Relaxed structures: Fm-3m NaBr(100) on I-42d CuInSe2(110)

8 cells of NaBr(100) on 3 of CuInSe2(110), with [010] along [001]; the film is strained by +4.2% and −1.4% in the plane and −0.3% along its normal. The learned potential PET-MAD placed the film on the substrate, for up to three pairs of terminations. DFT then relaxed up to 6 Å on each side of the interface, with the rest of the substrate held and the rest of the film rigid, and the same atoms of each slab alone.

The interface (56 Br, 33 Cu, 33 In, 56 Na and 66 Se atoms), relaxed in r2SCAN+rVV10:
244
Lattice="-9.4933 6.689 0 -2.323 -13.3781 0 0 0 56" pbc="T T F"
Se -9.264 -5.762 7.167
Se -2.161 -5.762 7.167
Se -4.551 0.927 7.167
Se -4.711 -9.3 7.334
Se -7.101 -2.611 7.334
Se -9.491 4.078 7.334
In -11.335 -6.863 8.038
In -4.231 -6.863 8.038
In -6.622 -0.174 8.038
Cu -9.149 -3.615 8.055
Cu -2.046 -3.615 8.055
Cu -4.436 3.074 8.055
Cu -8.508 -6.563 9.276
Cu -1.404 -6.563 9.276
Cu -3.794 0.126 9.276
Se -8.233 -9.035 9.379
Se -10.623 -2.346 9.379
Se -3.52 -2.346 9.379
In -3.51 -10.113 9.481
In -5.9 -3.424 9.481
In -8.29 3.265 9.481
Se -6.084 -6 9.611
Se -8.474 0.689 9.611
Se -1.371 0.689 9.611
Se -9.532 -5.927 11.38
Se -2.429 -5.927 11.38
Se -4.819 0.762 11.38
In -7.067 -10.001 11.503
Cu -4.722 -6.695 11.487
In -9.457 -3.312 11.503
In -2.354 -3.312 11.503
Cu -7.112 -0.006 11.487
Cu -0.009 -0.006 11.487
Se -4.625 -9.105 11.637
Se -7.015 -2.416 11.637
Se -9.405 4.273 11.637
Se -3.438 -12.441 13.428
Se -5.829 -5.752 13.428
Se -8.219 0.937 13.428
Cu -3.518 -10.033 13.551
In -8.265 -6.689 13.551
In -1.162 -6.689 13.551
Cu -5.908 -3.344 13.551
In -3.552 0 13.551
Cu -8.298 3.345 13.551
Se -10.718 -2.609 13.675
Se -3.614 -2.609 13.675
Se -6.004 4.08 13.675
Se -4.776 -9.298 15.473
Se -7.166 -2.609 15.473
Se -9.556 4.08 15.473
In -4.713 -6.689 15.597
Cu -9.46 -3.344 15.597
Cu -2.357 -3.344 15.597
In -7.103 0 15.597
In 0 0 15.597
Cu -4.747 3.345 15.597
Se -9.38 -5.752 15.72
Se -2.277 -5.752 15.72
Se -4.667 0.937 15.72
Se -8.185 -9.096 17.519
Se -10.575 -2.407 17.519
Se -3.472 -2.407 17.519
In -3.518 -10.033 17.643
Cu -8.265 -6.689 17.643
Cu -1.162 -6.689 17.643
In -5.908 -3.344 17.643
Cu -3.552 0 17.643
In -8.298 3.345 17.643
Se -5.971 -5.954 17.766
Se -8.361 0.735 17.766
Se -1.258 0.735 17.766
Se -9.523 -5.954 19.565
Se -2.419 -5.954 19.565
Se -4.809 0.735 19.565
Cu -4.713 -6.689 19.688
In -9.46 -3.344 19.688
In -2.357 -3.344 19.688
Cu -7.103 0 19.688
Cu 0 0 19.688
In -4.747 3.345 19.688
Se -4.634 -9.096 19.812
Se -7.024 -2.407 19.812
Se -9.414 4.282 19.812
Se -3.438 -12.441 21.61
Se -5.829 -5.752 21.61
Se -8.219 0.937 21.61
Cu -3.518 -10.033 21.734
In -8.265 -6.689 21.734
In -1.162 -6.689 21.734
Cu -5.908 -3.344 21.734
In -3.552 0 21.734
Cu -8.298 3.345 21.734
Se -10.718 -2.609 21.858
Se -3.614 -2.609 21.858
Se -6.004 4.08 21.858
Se -4.787 -9.291 23.62
Se -7.179 -2.613 23.646
Se -9.536 4.07 23.658
In -4.731 -6.69 23.779
Cu -9.484 -3.325 23.812
Cu -2.342 -3.348 23.777
In -7.126 -0.01 23.781
In -0.014 -0.004 23.772
Cu -4.757 3.353 23.796
Se -2.285 -5.758 23.916
Se -9.406 -5.743 23.895
Se -4.694 0.937 23.908
Se -3.489 -2.354 25.65
Se -8.14 -9.031 25.732
Se -10.6 -2.313 25.7
In -3.525 -9.998 25.79
In -5.889 -3.371 25.792
In -8.197 3.357 25.794
Se -6.103 -5.96 25.887
Cu -3.698 0.068 25.922
Se -1.351 0.772 25.875
Cu -8.506 -6.618 25.953
Cu -1.28 -6.568 25.985
Se -8.382 0.746 25.966
Cu -4.435 -6.875 27.235
Cu -11.476 -6.824 27.208
In -2.035 -3.725 27.265
Cu -6.675 -0.186 27.293
In -9.31 -3.473 27.625
In -4.626 3.099 27.684
Se -9.401 4.293 27.909
Se -4.632 -9.12 27.956
Se -2.408 -6.084 28.027
Se -9.485 -5.969 28.004
Se -6.948 -2.458 27.975
Se -4.619 0.592 28.035
Br -5.842 3.441 30.23
Br -9.822 -2.299 30.33
Na -7.973 0.218 30.925
Na -8.432 4.705 30.936
Na -2.551 -7.085 30.954
Na -7.22 -3.76 31.036
Na -3.726 1.227 30.963
Br -4.834 -5.342 31.116
Na -11.461 -4.744 31.118
Br -1.374 -0.45 31.077
Na -6.493 -7.731 31.187
Na -3.087 -2.911 31.247
Br -10.121 2.1 31.152
Br -5.526 -1.241 31.25
Br -4.26 -9.641 31.363
Br -8.953 -6.197 31.428
Br -2.445 -7.098 34.019
Na -4.86 -5.415 34.039
Na -1.328 -0.403 34.014
Br -7.853 0.422 33.995
Br -3.756 1.267 34.038
Na -10.202 2.104 34.036
Br -8.421 4.578 34.025
Na -4.257 -9.615 34.138
Br -6.631 -7.951 34.131
Br -11.371 -4.578 34.118
Br -7.253 -3.703 34.075
Br -3.082 -2.914 34.131
Na -9.634 -2.109 34.133
Na -5.473 -1.243 34.091
Na -6.068 2.952 34.13
Na -9.001 -6.261 34.174
Br -4.256 -9.604 37.023
Na -6.63 -7.932 37.023
Na -2.489 -7.096 37.023
Br -9.003 -6.26 37.023
Br -4.862 -5.424 37.023
Na -11.376 -4.588 37.023
Na -7.236 -3.752 37.023
Na -3.095 -2.915 37.023
Br -9.609 -2.079 37.023
Br -5.468 -1.243 37.023
Br -1.328 -0.407 37.023
Na -7.842 0.429 37.023
Na -3.701 1.265 37.023
Br -10.215 2.101 37.023
Br -6.074 2.938 37.023
Na -8.447 4.61 37.023
Na -4.256 -9.604 39.96
Br -6.63 -7.932 39.96
Br -2.489 -7.096 39.96
Na -9.003 -6.26 39.96
Na -4.862 -5.424 39.96
Br -11.376 -4.588 39.96
Br -7.236 -3.752 39.96
Br -3.095 -2.915 39.96
Na -9.609 -2.079 39.96
Na -5.468 -1.243 39.96
Na -1.328 -0.407 39.96
Br -7.842 0.429 39.96
Br -3.701 1.265 39.96
Na -10.215 2.101 39.96
Na -6.074 2.938 39.96
Br -8.447 4.61 39.96
Br -4.256 -9.604 42.897
Na -6.63 -7.932 42.897
Na -2.489 -7.096 42.897
Br -9.003 -6.26 42.897
Br -4.862 -5.424 42.897
Na -11.376 -4.588 42.897
Na -7.236 -3.752 42.897
Na -3.095 -2.915 42.897
Br -9.609 -2.079 42.897
Br -5.468 -1.243 42.897
Br -1.328 -0.407 42.897
Na -7.842 0.429 42.897
Na -3.701 1.265 42.897
Br -10.215 2.101 42.897
Br -6.074 2.938 42.897
Na -8.447 4.61 42.897
Br -6.63 -7.94 45.821
Br -2.49 -7.104 45.821
Br -11.377 -4.595 45.821
Br -7.236 -3.759 45.821
Br -3.096 -2.923 45.821
Br -7.842 0.422 45.821
Br -3.702 1.258 45.821
Br -8.448 4.602 45.821
Na -4.245 -9.601 45.856
Na -8.992 -6.257 45.856
Na -4.851 -5.421 45.856
Na -9.598 -2.076 45.856
Na -5.457 -1.24 45.856
Na -1.316 -0.404 45.856
Na -10.204 2.104 45.856
Na -6.063 2.941 45.856
Na -6.626 -7.937 48.708
Na -2.485 -7.101 48.708
Na -11.372 -4.593 48.708
Na -7.232 -3.757 48.708
Na -3.091 -2.92 48.708
Na -7.838 0.424 48.708
Na -3.697 1.26 48.708
Na -8.443 4.605 48.708
Br -4.255 -9.613 48.834
Br -9.002 -6.268 48.834
Br -4.861 -5.432 48.834
Br -9.607 -2.088 48.834
Br -5.467 -1.251 48.834
Br -1.326 -0.415 48.834
Br -10.213 2.093 48.834
Br -6.073 2.929 48.834

The strained slab of Fm-3m NaBr(100) alone (56 Br and 56 Na atoms), relaxed in r2SCAN+rVV10:
112
Lattice="-9.4933 6.689 0 -2.323 -13.3781 0 0 0 32" pbc="T T F"
Br -4.254 -9.611 7.128
Br -8.998 -6.264 7.129
Br -4.859 -5.429 7.131
Br -9.607 -2.09 7.128
Br -5.467 -1.25 7.129
Br -1.326 -0.419 7.126
Br -10.212 2.088 7.134
Br -6.074 2.93 7.127
Na -6.628 -7.936 7.255
Na -2.488 -7.104 7.258
Na -11.363 -4.577 7.25
Na -7.228 -3.765 7.257
Na -3.081 -2.907 7.257
Na -7.834 0.424 7.254
Na -3.692 1.254 7.256
Na -8.45 4.596 7.258
Na -4.259 -9.61 10.099
Br -6.628 -7.938 10.137
Br -2.489 -7.098 10.14
Na -9.007 -6.262 10.097
Na -4.86 -5.428 10.097
Br -11.378 -4.591 10.135
Br -7.235 -3.756 10.14
Br -3.094 -2.92 10.137
Na -9.607 -2.083 10.095
Na -5.466 -1.252 10.099
Na -1.326 -0.41 10.098
Br -7.838 0.427 10.139
Br -3.7 1.265 10.137
Na -10.21 2.089 10.096
Na -6.071 2.936 10.098
Br -8.446 4.606 10.139
Br -4.257 -9.602 13.063
Na -6.63 -7.929 13.063
Na -2.489 -7.093 13.063
Br -9.003 -6.257 13.063
Br -4.862 -5.421 13.063
Na -11.377 -4.585 13.063
Na -7.236 -3.749 13.063
Na -3.095 -2.913 13.063
Br -9.609 -2.077 13.063
Br -5.468 -1.24 13.063
Br -1.328 -0.404 13.063
Na -7.842 0.432 13.063
Na -3.701 1.268 13.063
Br -10.215 2.104 13.063
Br -6.074 2.94 13.063
Na -8.448 4.612 13.063
Na -4.257 -9.602 16
Br -6.63 -7.929 16
Br -2.489 -7.093 16
Na -9.003 -6.257 16
Na -4.862 -5.421 16
Br -11.377 -4.585 16
Br -7.236 -3.749 16
Br -3.095 -2.913 16
Na -9.609 -2.077 16
Na -5.468 -1.24 16
Na -1.328 -0.404 16
Br -7.842 0.432 16
Br -3.701 1.268 16
Na -10.215 2.104 16
Na -6.074 2.94 16
Br -8.448 4.612 16
Br -4.257 -9.602 18.937
Na -6.63 -7.929 18.937
Na -2.489 -7.093 18.937
Br -9.003 -6.257 18.937
Br -4.862 -5.421 18.937
Na -11.377 -4.585 18.937
Na -7.236 -3.749 18.937
Na -3.095 -2.913 18.937
Br -9.609 -2.077 18.937
Br -5.468 -1.24 18.937
Br -1.328 -0.404 18.937
Na -7.842 0.432 18.937
Na -3.701 1.268 18.937
Br -10.215 2.104 18.937
Br -6.074 2.94 18.937
Na -8.448 4.612 18.937
Na -4.245 -9.599 21.896
Br -6.631 -7.937 21.86
Br -2.49 -7.101 21.86
Na -8.992 -6.254 21.896
Na -4.851 -5.418 21.896
Br -11.377 -4.593 21.86
Br -7.237 -3.756 21.86
Br -3.096 -2.92 21.86
Na -9.598 -2.074 21.896
Na -5.457 -1.237 21.896
Na -1.317 -0.401 21.896
Br -7.842 0.424 21.86
Br -3.702 1.26 21.86
Na -10.204 2.107 21.896
Na -6.063 2.943 21.896
Br -8.448 4.605 21.86
Na -6.626 -7.935 24.748
Na -2.485 -7.098 24.748
Na -11.372 -4.59 24.748
Na -7.232 -3.754 24.748
Na -3.091 -2.918 24.748
Na -7.838 0.427 24.748
Na -3.697 1.263 24.748
Na -8.444 4.607 24.748
Br -4.255 -9.61 24.874
Br -9.002 -6.265 24.874
Br -4.861 -5.429 24.874
Br -9.608 -2.085 24.874
Br -5.467 -1.249 24.874
Br -1.326 -0.413 24.874
Br -10.213 2.096 24.874
Br -6.073 2.932 24.874
